Relaxed structures from a DFT study of SiMeCl3 adsorbed on bare Rh(111)

They can include metastable forms and reference structures, such as a clean host or a free molecule. Learned potentials proposed many of the starting structures, and made any amorphous part.

A slab (CCl3H3Rh64Si), relaxed in r2SCAN+rVV10 with the first 32 atoms held:
72
Lattice="10.7142 0 0 -5.3571 9.2788 0 0 0 27" pbc="T T F"
Rh 0 1.546 5
Rh 2.679 1.546 5
Rh 5.357 1.546 5
Rh 8.036 1.546 5
Rh -1.339 3.866 5
Rh 1.339 3.866 5
Rh 4.018 3.866 5
Rh 6.696 3.866 5
Rh -2.679 6.186 5
Rh 0 6.186 5
Rh 2.679 6.186 5
Rh 5.357 6.186 5
Rh -4.018 8.506 5
Rh -1.339 8.506 5
Rh 1.339 8.506 5
Rh 4.018 8.506 5
Rh 1.339 0.773 7.187
Rh 4.018 0.773 7.187
Rh 6.696 0.773 7.187
Rh 9.375 0.773 7.187
Rh 0 3.093 7.187
Rh 2.679 3.093 7.187
Rh 5.357 3.093 7.187
Rh 8.036 3.093 7.187
Rh -1.339 5.413 7.187
Rh 1.339 5.413 7.187
Rh 4.018 5.413 7.187
Rh 6.696 5.413 7.187
Rh -2.679 7.732 7.187
Rh 0 7.732 7.187
Rh 2.679 7.732 7.187
Rh 5.357 7.732 7.187
Rh 2.67 0.001 9.333
Rh 5.354 0.002 9.331
Rh 8.035 -0.001 9.345
Rh 1.334 2.322 9.332
Rh 4.013 2.324 9.331
Rh 6.691 2.322 9.328
Rh 9.371 2.321 9.333
Rh -0.005 4.642 9.334
Rh 2.676 4.644 9.33
Rh 5.352 4.648 9.345
Rh 8.029 4.644 9.333
Rh -1.346 6.962 9.332
Rh 1.338 6.963 9.33
Rh 6.684 6.96 9.348
Rh 5.347 9.277 9.349
Rh 4.018 6.965 9.367
Rh 0 1.567 11.482
Rh 2.672 1.552 11.49
Rh 5.346 1.55 11.487
Rh 8.019 1.568 11.48
Rh -1.345 3.872 11.491
Rh 1.329 3.87 11.489
Rh 4.002 3.858 11.481
Rh 6.698 3.855 11.479
Rh -2.667 6.189 11.484
Rh -0.01 6.19 11.487
Rh 2.65 6.18 11.481
Rh -4.006 8.52 11.481
Rh -1.346 8.512 11.488
Rh 1.312 8.51 11.483
Rh 5.36 6.175 11.554
Rh 4.002 8.527 11.555
H 2.169 5.912 13.923
Cl 5.595 5.977 14.152
Cl 3.935 8.848 14.15
C 2.463 6.082 14.969
Si 4.045 6.996 15.062
H 2.566 5.111 15.458
H 1.674 6.654 15.46
Cl 4.612 7.325 16.987

A slab (CCl3H3Rh64Si), relaxed in r2SCAN+rVV10 with the first 32 atoms held:
72
Lattice="10.7142 0 0 -5.3571 9.2788 0 0 0 27" pbc="T T F"
Rh 0 1.546 5
Rh 2.679 1.546 5
Rh 5.357 1.546 5
Rh 8.036 1.546 5
Rh -1.339 3.866 5
Rh 1.339 3.866 5
Rh 4.018 3.866 5
Rh 6.696 3.866 5
Rh -2.679 6.186 5
Rh 0 6.186 5
Rh 2.679 6.186 5
Rh 5.357 6.186 5
Rh -4.018 8.506 5
Rh -1.339 8.506 5
Rh 1.339 8.506 5
Rh 4.018 8.506 5
Rh 1.339 0.773 7.187
Rh 4.018 0.773 7.187
Rh 6.696 0.773 7.187
Rh 9.375 0.773 7.187
Rh 0 3.093 7.187
Rh 2.679 3.093 7.187
Rh 5.357 3.093 7.187
Rh 8.036 3.093 7.187
Rh -1.339 5.413 7.187
Rh 1.339 5.413 7.187
Rh 4.018 5.413 7.187
Rh 6.696 5.413 7.187
Rh -2.679 7.732 7.187
Rh 0 7.732 7.187
Rh 2.679 7.732 7.187
Rh 5.357 7.732 7.187
Rh 2.674 0.002 9.329
Rh 5.353 0.001 9.332
Rh 8.029 0.002 9.332
Rh 10.71 0.004 9.331
Rh -1.342 2.325 9.331
Rh 1.334 2.326 9.344
Rh 4.012 2.324 9.332
Rh 6.691 2.323 9.334
Rh -2.679 4.642 9.331
Rh 2.666 4.639 9.348
Rh 5.35 4.641 9.333
Rh -1.341 6.959 9.343
Rh 1.328 6.957 9.349
Rh 4.011 6.961 9.331
Rh 6.693 6.961 9.33
Rh 0.001 4.645 9.369
Rh -0.017 1.538 11.481
Rh 2.681 1.536 11.48
Rh 5.352 1.552 11.49
Rh 8.027 1.551 11.49
Rh -1.369 3.859 11.481
Rh 4.029 3.869 11.485
Rh 6.687 3.87 11.488
Rh -2.706 6.189 11.482
Rh 2.689 6.2 11.48
Rh 5.352 6.191 11.486
Rh -4.029 8.509 11.488
Rh -1.355 8.527 11.48
Rh 1.338 8.525 11.483
Rh 4.011 8.512 11.488
Rh 1.343 3.856 11.554
Rh -0.014 6.206 11.556
H 3.151 6.463 13.921
Cl -0.284 6.406 14.148
Cl 1.38 3.538 14.154
C 2.847 6.309 14.966
Si 1.268 5.391 15.061
H 2.737 7.288 15.438
H 3.634 5.747 15.474
Cl 0.7 5.069 16.987

A slab (CCl3H3Rh64Si), relaxed in r2SCAN+rVV10 with the first 32 atoms held:
72
Lattice="10.7142 0 0 -5.3571 9.2788 0 0 0 27" pbc="T T F"
Rh 0 1.546 5
Rh 2.679 1.546 5
Rh 5.357 1.546 5
Rh 8.036 1.546 5
Rh -1.339 3.866 5
Rh 1.339 3.866 5
Rh 4.018 3.866 5
Rh 6.696 3.866 5
Rh -2.679 6.186 5
Rh 0 6.186 5
Rh 2.679 6.186 5
Rh 5.357 6.186 5
Rh -4.018 8.506 5
Rh -1.339 8.506 5
Rh 1.339 8.506 5
Rh 4.018 8.506 5
Rh 1.339 0.773 7.187
Rh 4.018 0.773 7.187
Rh 6.696 0.773 7.187
Rh 9.375 0.773 7.187
Rh 0 3.093 7.187
Rh 2.679 3.093 7.187
Rh 5.357 3.093 7.187
Rh 8.036 3.093 7.187
Rh -1.339 5.413 7.187
Rh 1.339 5.413 7.187
Rh 4.018 5.413 7.187
Rh 6.696 5.413 7.187
Rh -2.679 7.732 7.187
Rh 0 7.732 7.187
Rh 2.679 7.732 7.187
Rh 5.357 7.732 7.187
Rh 2.673 0.003 9.329
Rh 5.352 0.002 9.332
Rh 8.031 0.002 9.329
Rh 10.71 0.005 9.331
Rh -1.343 2.327 9.34
Rh 1.333 2.328 9.342
Rh 4.012 2.323 9.332
Rh 6.692 2.323 9.332
Rh -2.678 4.641 9.34
Rh 2.668 4.641 9.342
Rh 5.352 4.643 9.329
Rh -1.341 6.958 9.34
Rh 1.332 6.958 9.34
Rh 4.011 6.961 9.331
Rh 6.694 6.96 9.33
Rh -0.005 4.642 9.374
Rh -0.008 1.532 11.479
Rh 2.68 1.538 11.481
Rh 8.02 1.54 11.481
Rh 5.349 1.551 11.491
Rh -1.368 3.86 11.531
Rh 1.353 3.858 11.536
Rh 4.026 3.87 11.481
Rh 6.673 3.869 11.481
Rh -2.704 6.2 11.481
Rh -0.009 6.214 11.531
Rh 2.687 6.199 11.479
Rh 5.349 6.193 11.487
Rh -4.028 8.509 11.487
Rh -1.354 8.524 11.481
Rh 1.337 8.522 11.481
Rh 4.011 8.51 11.489
Cl 1.644 3.689 14.249
Cl -1.674 3.69 14.275
Cl -0.014 6.562 14.277
Si -0.011 4.644 14.991
C 0.006 4.633 16.828
H 0.009 3.605 17.194
H -0.877 5.143 17.213
H 0.898 5.143 17.196

A slab (CCl3H3Rh64Si), relaxed in r2SCAN+rVV10 with the first 32 atoms held:
72
Lattice="10.7142 0 0 -5.3571 9.2788 0 0 0 27" pbc="T T F"
Rh 0 1.546 5
Rh 2.679 1.546 5
Rh 5.357 1.546 5
Rh 8.036 1.546 5
Rh -1.339 3.866 5
Rh 1.339 3.866 5
Rh 4.018 3.866 5
Rh 6.696 3.866 5
Rh -2.679 6.186 5
Rh 0 6.186 5
Rh 2.679 6.186 5
Rh 5.357 6.186 5
Rh -4.018 8.506 5
Rh -1.339 8.506 5
Rh 1.339 8.506 5
Rh 4.018 8.506 5
Rh 1.339 0.773 7.187
Rh 4.018 0.773 7.187
Rh 6.696 0.773 7.187
Rh 9.375 0.773 7.187
Rh 0 3.093 7.187
Rh 2.679 3.093 7.187
Rh 5.357 3.093 7.187
Rh 8.036 3.093 7.187
Rh -1.339 5.413 7.187
Rh 1.339 5.413 7.187
Rh 4.018 5.413 7.187
Rh 6.696 5.413 7.187
Rh -2.679 7.732 7.187
Rh 0 7.732 7.187
Rh 2.679 7.732 7.187
Rh 5.357 7.732 7.187
Rh 2.683 -0.001 9.331
Rh -1.34 2.326 9.332
Rh 1.331 2.331 9.328
Rh 4.012 2.323 9.327
Rh 6.696 2.319 9.325
Rh -0.003 4.649 9.34
Rh 5.353 4.644 9.324
Rh -1.336 6.966 9.326
Rh 6.696 6.957 9.331
Rh 0.001 9.274 9.338
Rh -0.006 0.017 9.358
Rh -2.657 4.634 9.36
Rh 2.652 4.643 9.371
Rh 1.338 6.97 9.372
Rh 4 6.958 9.351
Rh 2.669 9.275 9.351
Rh 0.001 1.499 11.516
Rh 2.702 1.532 11.478
Rh 5.342 1.58 11.472
Rh 8.009 1.556 11.472
Rh -1.385 3.901 11.534
Rh 1.363 3.865 11.508
Rh 4.034 3.856 11.475
Rh 6.682 3.875 11.483
Rh -2.692 6.201 11.49
Rh 5.374 6.19 11.481
Rh -4.018 8.497 11.483
Rh -1.378 8.513 11.482
Rh 4.036 8.509 11.476
Rh -0.013 6.22 11.563
Rh 2.724 6.168 11.576
Rh 1.337 8.563 11.57
Cl -0.033 3.029 13.363
Si 0.613 6.725 13.648
Cl 1.076 8.818 14.029
Cl 2.603 5.955 14.059
H -1.337 6.79 15.106
H -0.554 5.203 15.178
C -0.373 6.278 15.159
H 0.146 6.579 16.071

A slab (CCl3H3Rh64Si), relaxed in r2SCAN+rVV10 with the first 32 atoms held:
72
Lattice="10.7142 0 0 -5.3571 9.2788 0 0 0 27" pbc="T T F"
Rh 0 1.546 5
Rh 2.679 1.546 5
Rh 5.357 1.546 5
Rh 8.036 1.546 5
Rh -1.339 3.866 5
Rh 1.339 3.866 5
Rh 4.018 3.866 5
Rh 6.696 3.866 5
Rh -2.679 6.186 5
Rh 0 6.186 5
Rh 2.679 6.186 5
Rh 5.357 6.186 5
Rh -4.018 8.506 5
Rh -1.339 8.506 5
Rh 1.339 8.506 5
Rh 4.018 8.506 5
Rh 1.339 0.773 7.187
Rh 4.018 0.773 7.187
Rh 6.696 0.773 7.187
Rh 9.375 0.773 7.187
Rh 0 3.093 7.187
Rh 2.679 3.093 7.187
Rh 5.357 3.093 7.187
Rh 8.036 3.093 7.187
Rh -1.339 5.413 7.187
Rh 1.339 5.413 7.187
Rh 4.018 5.413 7.187
Rh 6.696 5.413 7.187
Rh -2.679 7.732 7.187
Rh 0 7.732 7.187
Rh 2.679 7.732 7.187
Rh 5.357 7.732 7.187
Rh 1.337 2.323 9.322
Rh 4.017 2.319 9.325
Rh 6.695 2.327 9.332
Rh 9.367 2.328 9.332
Rh -2.678 4.645 9.329
Rh -0.008 4.65 9.338
Rh 5.358 4.647 9.332
Rh -4.018 6.962 9.329
Rh 4.016 6.962 9.333
Rh -2.674 9.273 9.338
Rh 2.671 9.278 9.331
Rh 2.676 4.664 9.357
Rh -1.338 6.961 9.365
Rh 1.323 6.96 9.358
Rh 0.005 9.26 9.38
Rh 5.347 9.263 9.359
Rh -0.002 1.558 11.479
Rh 2.663 1.572 11.472
Rh 5.353 1.575 11.481
Rh 8.027 1.587 11.483
Rh -1.35 3.847 11.476
Rh 1.345 3.843 11.471
Rh 4.022 3.86 11.482
Rh 6.686 3.873 11.489
Rh 2.693 6.148 11.521
Rh 5.379 6.168 11.486
Rh -4.04 8.518 11.478
Rh 1.313 8.544 11.52
Rh 4.052 8.535 11.517
Rh 0.006 6.146 11.563
Rh -2.695 6.187 11.563
Rh -1.359 8.557 11.565
Cl 2.701 7.773 13.355
Si -2.124 6.524 13.682
Cl -1.667 8.617 14.049
Cl -0.135 5.755 14.059
H 7.461 4.937 15.154
C -3.096 6.017 15.181
H 6.643 6.508 15.154
H -2.578 6.288 16.103

A slab (CCl3H3Rh64Si), relaxed in rev-vdW-DF2 with the first 32 atoms held:
72
Lattice="10.7806 0 0 -5.3903 9.3363 0 0 0 27.1674" pbc="T T F"
Rh 0 1.556 5.031
Rh 2.696 1.556 5.031
Rh 5.39 1.556 5.031
Rh 8.086 1.556 5.031
Rh -1.347 3.89 5.031
Rh 1.347 3.89 5.031
Rh 4.043 3.89 5.031
Rh 6.737 3.89 5.031
Rh -2.696 6.224 5.031
Rh 0 6.224 5.031
Rh 2.696 6.224 5.031
Rh 5.39 6.224 5.031
Rh -4.043 8.559 5.031
Rh -1.347 8.559 5.031
Rh 1.347 8.559 5.031
Rh 4.043 8.559 5.031
Rh 1.347 0.778 7.232
Rh 4.043 0.778 7.232
Rh 6.737 0.778 7.232
Rh 9.433 0.778 7.232
Rh 0 3.112 7.232
Rh 2.696 3.112 7.232
Rh 5.39 3.112 7.232
Rh 8.086 3.112 7.232
Rh -1.347 5.447 7.232
Rh 1.347 5.447 7.232
Rh 4.043 5.447 7.232
Rh 6.738 5.447 7.232
Rh -2.696 7.78 7.232
Rh 0 7.78 7.232
Rh 2.696 7.78 7.232
Rh 5.39 7.78 7.232
Rh 2.689 0.003 9.39
Rh 5.385 0.003 9.393
Rh 8.078 0.003 9.393
Rh 10.775 0.004 9.392
Rh 1.341 2.341 9.404
Rh 4.036 2.339 9.393
Rh 6.732 2.338 9.395
Rh 9.428 2.339 9.392
Rh -2.698 4.671 9.392
Rh -0.001 4.675 9.425
Rh 2.682 4.668 9.407
Rh 5.383 4.671 9.393
Rh -1.35 7.003 9.403
Rh 1.336 7.002 9.407
Rh 4.035 7.005 9.391
Rh 6.733 7.005 9.392
Rh -0.016 1.549 11.554
Rh 2.696 1.548 11.553
Rh 5.384 1.562 11.563
Rh 8.076 1.56 11.562
Rh -1.375 3.884 11.554
Rh 1.35 3.883 11.619
Rh 4.051 3.893 11.558
Rh 6.729 3.895 11.561
Rh -2.72 6.228 11.555
Rh -0.013 6.244 11.622
Rh 2.704 6.238 11.55
Rh 5.384 6.23 11.559
Rh -4.053 8.562 11.561
Rh -1.363 8.578 11.553
Rh 1.346 8.577 11.555
Rh 4.036 8.565 11.561
H 3.155 6.505 14.081
Cl 1.387 3.561 14.275
Cl -0.281 6.45 14.264
C 2.856 6.337 15.133
Si 1.263 5.418 15.205
H 3.645 5.757 15.633
H 2.747 7.314 15.627
Cl 0.658 5.078 17.131

A slab (CCl3H3Rh64Si), relaxed in vdW-DF2 with the first 32 atoms held:
72
Lattice="11.1738 0 0 -5.5869 9.6768 0 0 0 28.1583" pbc="T T F"
Rh 0 1.612 5.215
Rh 2.794 1.612 5.215
Rh 5.587 1.612 5.215
Rh 8.381 1.612 5.215
Rh -1.396 4.032 5.215
Rh 1.396 4.032 5.215
Rh 4.19 4.032 5.215
Rh 6.983 4.032 5.215
Rh -2.794 6.451 5.215
Rh 0 6.451 5.215
Rh 2.794 6.451 5.215
Rh 5.587 6.451 5.215
Rh -4.19 8.871 5.215
Rh -1.396 8.871 5.215
Rh 1.396 8.871 5.215
Rh 4.19 8.871 5.215
Rh 1.396 0.806 7.495
Rh 4.19 0.806 7.495
Rh 6.983 0.806 7.495
Rh 9.777 0.806 7.495
Rh 0 3.226 7.495
Rh 2.794 3.226 7.495
Rh 5.587 3.226 7.495
Rh 8.381 3.226 7.495
Rh -1.396 5.645 7.495
Rh 1.396 5.645 7.495
Rh 4.19 5.645 7.495
Rh 6.983 5.645 7.495
Rh -2.794 8.064 7.495
Rh 0 8.064 7.495
Rh 2.794 8.064 7.495
Rh 5.587 8.064 7.495
Rh 2.788 0.003 9.734
Rh 5.582 0.003 9.735
Rh 8.374 0.003 9.735
Rh 11.169 0.003 9.734
Rh 1.391 2.424 9.738
Rh 4.184 2.422 9.735
Rh 6.978 2.423 9.736
Rh 9.772 2.423 9.735
Rh -0.003 4.843 9.746
Rh 2.785 4.84 9.739
Rh 5.581 4.842 9.735
Rh 8.376 4.842 9.735
Rh -1.401 7.26 9.738
Rh 1.389 7.26 9.739
Rh 4.185 7.261 9.732
Rh 6.979 7.261 9.734
Rh -0.011 1.613 11.981
Rh 2.789 1.613 11.98
Rh 5.58 1.618 11.985
Rh 8.372 1.617 11.985
Rh -1.412 4.032 11.98
Rh 1.393 4.032 12
Rh 4.189 4.036 11.982
Rh 6.975 4.037 11.985
Rh -2.808 6.455 11.981
Rh -0.01 6.462 12.001
Rh 2.794 6.46 11.975
Rh 5.58 6.456 11.983
Rh -4.199 8.875 11.984
Rh -1.407 8.881 11.981
Rh 1.391 8.881 11.981
Rh 4.183 8.876 11.984
H 3.148 6.646 14.789
Cl 1.435 3.728 15.298
Cl -0.238 6.655 15.296
C 2.965 6.543 15.864
Si 1.368 5.632 16.152
H 3.796 5.994 16.311
H 2.913 7.54 16.307
Cl 0.981 5.412 18.176

A slab (CCl3H3Rh64Si), relaxed in rev-vdW-DF2 with the first 32 atoms held:
72
Lattice="10.7806 0 0 -5.3903 9.3363 0 0 0 27.1674" pbc="T T F"
Rh 0 1.556 5.031
Rh 2.696 1.556 5.031
Rh 5.39 1.556 5.031
Rh 8.086 1.556 5.031
Rh -1.347 3.89 5.031
Rh 1.347 3.89 5.031
Rh 4.043 3.89 5.031
Rh 6.737 3.89 5.031
Rh -2.696 6.224 5.031
Rh 0 6.224 5.031
Rh 2.696 6.224 5.031
Rh 5.39 6.224 5.031
Rh -4.043 8.559 5.031
Rh -1.347 8.559 5.031
Rh 1.347 8.559 5.031
Rh 4.043 8.559 5.031
Rh 1.347 0.778 7.232
Rh 4.043 0.778 7.232
Rh 6.737 0.778 7.232
Rh 9.433 0.778 7.232
Rh 0 3.112 7.232
Rh 2.696 3.112 7.232
Rh 5.39 3.112 7.232
Rh 8.086 3.112 7.232
Rh -1.347 5.447 7.232
Rh 1.347 5.447 7.232
Rh 4.043 5.447 7.232
Rh 6.738 5.447 7.232
Rh -2.696 7.78 7.232
Rh 0 7.78 7.232
Rh 2.696 7.78 7.232
Rh 5.39 7.78 7.232
Rh 8.077 0 9.393
Rh 1.344 2.338 9.383
Rh 4.04 2.335 9.385
Rh 6.735 2.342 9.392
Rh 9.425 2.342 9.391
Rh -2.696 4.675 9.39
Rh -0.009 4.679 9.399
Rh 2.692 4.692 9.415
Rh 5.389 4.676 9.392
Rh -4.045 7.006 9.39
Rh -1.347 7.006 9.425
Rh 1.331 7.003 9.418
Rh 4.039 7.006 9.396
Rh -2.692 9.331 9.398
Rh 0.003 9.32 9.437
Rh 5.379 9.323 9.416
Rh 2.68 1.582 11.544
Rh -1.359 3.872 11.549
Rh 1.352 3.868 11.543
Rh -0.002 1.569 11.552
Rh 5.386 1.586 11.553
Rh 8.077 1.596 11.555
Rh 4.046 3.885 11.555
Rh 6.728 3.897 11.561
Rh -2.711 6.227 11.628
Rh 0.004 6.186 11.631
Rh 2.709 6.186 11.591
Rh 5.41 6.207 11.558
Rh -4.064 8.571 11.551
Rh -1.367 8.609 11.633
Rh 1.321 8.598 11.59
Rh 4.076 8.589 11.589
Cl 2.713 7.818 13.428
Si -2.15 6.569 13.769
Cl -0.145 5.795 14.144
Cl -1.674 8.673 14.133
H 6.666 6.556 15.243
H 7.498 4.977 15.258
C -3.13 6.067 15.279
H -2.611 6.35 16.205

A slab (CCl3H3Rh64Si), relaxed in vdW-DF2 with the first 32 atoms held:
72
Lattice="11.1738 0 0 -5.5869 9.6768 0 0 0 28.1583" pbc="T T F"
Rh 0 1.612 5.215
Rh 2.794 1.612 5.215
Rh 5.587 1.612 5.215
Rh 8.381 1.612 5.215
Rh -1.396 4.032 5.215
Rh 1.396 4.032 5.215
Rh 4.19 4.032 5.215
Rh 6.983 4.032 5.215
Rh -2.794 6.451 5.215
Rh 0 6.451 5.215
Rh 2.794 6.451 5.215
Rh 5.587 6.451 5.215
Rh -4.19 8.871 5.215
Rh -1.396 8.871 5.215
Rh 1.396 8.871 5.215
Rh 4.19 8.871 5.215
Rh 1.396 0.806 7.495
Rh 4.19 0.806 7.495
Rh 6.983 0.806 7.495
Rh 9.777 0.806 7.495
Rh 0 3.226 7.495
Rh 2.794 3.226 7.495
Rh 5.587 3.226 7.495
Rh 8.381 3.226 7.495
Rh -1.396 5.645 7.495
Rh 1.396 5.645 7.495
Rh 4.19 5.645 7.495
Rh 6.983 5.645 7.495
Rh -2.794 8.064 7.495
Rh 0 8.064 7.495
Rh 2.794 8.064 7.495
Rh 5.587 8.064 7.495
Rh 8.37 0 9.735
Rh 1.395 2.418 9.721
Rh 4.188 2.417 9.724
Rh 6.983 2.427 9.731
Rh 9.769 2.43 9.736
Rh -2.795 4.849 9.737
Rh -0.009 4.848 9.726
Rh 5.589 4.847 9.728
Rh -4.186 7.257 9.734
Rh -1.406 7.257 9.749
Rh 1.386 7.263 9.737
Rh 4.188 7.262 9.735
Rh -2.784 9.666 9.747
Rh 2.792 4.866 9.764
Rh 0.004 9.656 9.791
Rh 5.571 9.66 9.766
Rh 0.004 1.629 11.975
Rh 2.781 1.636 11.969
Rh 5.581 1.647 11.978
Rh 8.375 1.662 11.972
Rh -1.4 4.031 11.985
Rh 1.391 4.016 11.967
Rh 4.191 4.024 11.976
Rh 6.973 4.04 11.98
Rh -0.013 6.418 11.961
Rh 2.793 6.392 12.016
Rh 5.606 6.432 11.97
Rh -4.21 8.884 11.966
Rh 1.357 8.913 12.014
Rh 4.234 8.906 12.015
Rh -2.805 6.451 12.131
Rh -1.414 8.89 12.067
Cl 2.777 8.08 13.951
Si -2.61 6.683 14.419
Cl -1.547 8.639 14.691
Cl -1.264 5.297 15.326
H 6.444 7.639 15.294
H 6.542 5.893 15.603
C 7.106 6.829 15.61
H -3.714 7.025 16.624
